Relaxed surfaces of AlTiTe (P4/nmm)

Miller indices refer to the conventional cell with roughly a = 3.8 Å, c = 8.1 Å. A slab's termination, or an adsorbate's site, needn't be the most stable one. Unless it was free, the lattice is the bulk crystal's, which may come from another functional.

A (001) slab (4 Al, 4 Te and 4 Ti atoms), relaxed in r2SCAN+rVV10:
12
Lattice="3.7589 0 0 0 3.7589 0 0 0 29.1654" pbc="T T F"
Te 2.819 2.819 7.292
Ti 0.94 0.94 8.259
Al 2.819 0.94 10.393
Al 0.94 2.819 10.393
Ti 2.819 2.819 12.523
Te 0.94 0.94 13.408
Te 2.819 2.819 15.757
Ti 0.94 0.94 16.642
Al 2.819 0.94 18.772
Al 0.94 2.819 18.772
Ti 2.819 2.819 20.906
Te 0.94 0.94 21.874
